Relaxed structures: P4/nmm PrSF(001) on F-43m GaAs(100)

2 cells of PrSF(001) on 2 of GaAs(100), with [1-10] along [001]; the film is strained by +0.6% and +0.6% in the plane and −0.5% along its normal. The learned potential PET-MAD placed the film on the substrate, for up to three pairs of terminations. DFT then relaxed up to 6 Å on each side of the interface, with the rest of the substrate held and the rest of the film rigid, and the same atoms of each slab alone.

The interface (16 As, 12 F, 16 Ga, 12 Pr and 12 S atoms), relaxed in r2SCAN+rVV10:
68
Lattice="3.9949 3.9949 0 -3.9949 3.9949 0 0 0 56" pbc="T T F"
Ga -3.994 3.994 7.306
As -0.006 2.286 7.401
As -0.003 5.702 7.401
Ga 1.994 1.995 8.909
Ga 1.993 5.991 8.908
As -2 3.992 10.356
As 1.999 3.991 10.355
Ga 0 0 11.764
Ga 0 3.995 11.764
As 0 1.998 13.176
As 0 5.992 13.176
Ga -1.998 1.998 14.589
Ga 1.998 1.998 14.589
As -1.998 3.995 16.001
As 1.997 3.995 16.001
Ga 0 0 17.413
Ga 0 3.995 17.413
As 0 1.998 18.826
As 0 5.992 18.826
Ga -1.998 1.998 20.238
Ga 1.998 1.998 20.238
As -1.998 3.995 21.651
As 1.997 3.995 21.651
Ga 0 3.993 23.057
Ga 0 7.988 23.079
As 0 2.012 24.482
As 0 5.974 24.481
Ga -1.997 5.99 25.913
Ga 1.997 5.99 25.913
As -2.283 3.993 27.354
As 2.281 3.993 27.355
Ga -0.001 3.994 27.867
S -0.002 2.122 29.693
S -0.002 5.87 29.693
Pr -2.026 3.996 30.574
Pr 2.022 3.996 30.574
F -0.002 0.002 32.109
F -2 1.999 32.146
F 1.995 1.999 32.146
F -0.002 3.997 32.188
Pr -0.002 2.01 33.726
Pr -0.002 5.985 33.725
S -2 3.998 34.561
S 1.995 3.998 34.561
S -0.002 2 36.636
S -0.002 5.995 36.636
Pr -2 3.997 37.471
Pr 1.995 3.997 37.471
F -0.003 0.002 39.043
F -2 2 39.046
F 1.995 2 39.046
F -0.003 3.997 39.043
Pr -0.002 2 40.617
Pr -0.002 5.995 40.617
S -2 3.998 41.453
S 1.995 3.998 41.453
S -0.002 2 43.527
S -0.002 5.995 43.527
Pr -2.001 3.995 44.382
Pr 1.994 3.995 44.382
F -1.996 1.999 46.001
F 1.999 1.999 46.001
F 0 3.994 46
F 0 7.989 46
Pr -0.002 1.998 47.636
Pr -0.002 5.993 47.636
S -2.001 4.001 48.552
S 1.994 4.001 48.552

The strained slab of P4/nmm PrSF(001) alone (12 F, 12 Pr and 12 S atoms), relaxed in r2SCAN+rVV10:
36
Lattice="3.9949 3.9949 0 -3.9949 3.9949 0 0 0 33.6" pbc="T T F"
S -0.007 2.005 7.41
S -0.007 6 7.41
Pr -2.004 4.003 8.33
Pr 1.991 4.003 8.33
F -0.007 0.009 9.91
F -2.004 2.005 9.91
F 1.991 2.005 9.91
F -0.007 4.004 9.91
Pr -0.007 2.006 11.478
Pr -0.007 6.001 11.478
S -2.004 4.004 12.318
S 1.991 4.004 12.318
S -0.007 2.006 14.393
S -0.007 6.001 14.393
Pr -2.004 4.004 15.228
Pr 1.991 4.004 15.228
F -0.007 0.009 16.8
F -2.004 2.007 16.803
F 1.991 2.007 16.803
F -0.007 4.004 16.8
Pr -0.007 2.007 18.375
Pr -0.007 6.002 18.375
S -2.004 4.004 19.21
S 1.991 4.004 19.21
S -0.007 2.006 21.284
S -0.007 6.001 21.284
Pr -2.006 4.002 22.14
Pr 1.99 4.002 22.14
F -0.004 0.005 23.757
F -2.001 2.006 23.759
F 1.994 2.006 23.759
F -0.004 4 23.757
Pr -0.007 2.005 25.394
Pr -0.007 6 25.394
S -2.005 4.008 26.309
S 1.99 4.008 26.309

The interface (16 As, 12 F, 16 Ga, 12 Pr and 12 S atoms), relaxed in r2SCAN+rVV10:
68
Lattice="3.9949 3.9949 0 -3.9949 3.9949 0 0 0 57.6" pbc="T T F"
As 0.002 5.972 6.569
Ga -1.498 5.989 8.355
Ga 1.494 5.989 8.361
As -1.999 3.994 9.681
As 1.998 3.991 9.682
Ga 0 0.022 11.114
Ga -0.001 3.974 11.113
As 0 1.998 12.529
As 0 5.992 12.529
Ga -1.998 1.998 13.941
Ga 1.998 1.998 13.941
As -1.998 3.995 15.354
As 1.997 3.995 15.354
Ga 0 0 16.766
Ga 0 3.995 16.766
As 0 1.998 18.179
As 0 5.992 18.179
Ga -1.998 1.998 19.591
Ga 1.998 1.998 19.591
As -1.998 3.995 21.004
As 1.997 3.995 21.004
Ga 0 0 22.416
Ga 0 3.995 22.416
As -0.017 1.998 23.835
As 0.032 5.993 23.822
Ga -1.977 5.994 25.191
Ga 1.989 5.994 25.3
As 2.085 3.942 26.674
As -1.91 4.052 26.674
Ga 0.099 0.462 28.035
Ga 0.099 3.538 28.035
As -0.69 2 29.651
S -1.688 4.028 31.915
S 2.307 3.969 31.916
Pr 0.323 2.001 32.771
Pr 0.321 5.996 32.873
F -1.667 2.001 34.389
F -3.666 3.998 34.396
F 0.329 3.999 34.397
F -1.662 5.996 34.406
Pr -1.665 3.999 35.97
Pr 2.33 3.998 35.97
S 0.333 2.001 36.804
S 0.333 5.996 36.804
S -1.664 3.998 38.879
S 2.331 3.998 38.879
Pr 0.333 2.001 39.714
Pr 0.333 5.996 39.714
F -1.664 2.001 41.286
F -3.661 3.999 41.289
F 0.334 3.999 41.289
F -1.664 5.995 41.286
Pr -1.664 3.998 42.861
Pr 2.331 3.998 42.861
S 0.333 2.001 43.696
S 0.333 5.996 43.696
S -1.664 3.998 45.77
S 2.331 3.998 45.77
Pr 0.332 1.999 46.626
Pr 0.332 5.994 46.626
F -1.661 1.997 48.243
F -3.658 3.997 48.245
F 0.337 3.997 48.245
F -1.661 5.992 48.243
Pr -1.664 3.997 49.88
Pr 2.331 3.997 49.88
S 0.333 2.005 50.795
S 0.333 6 50.795
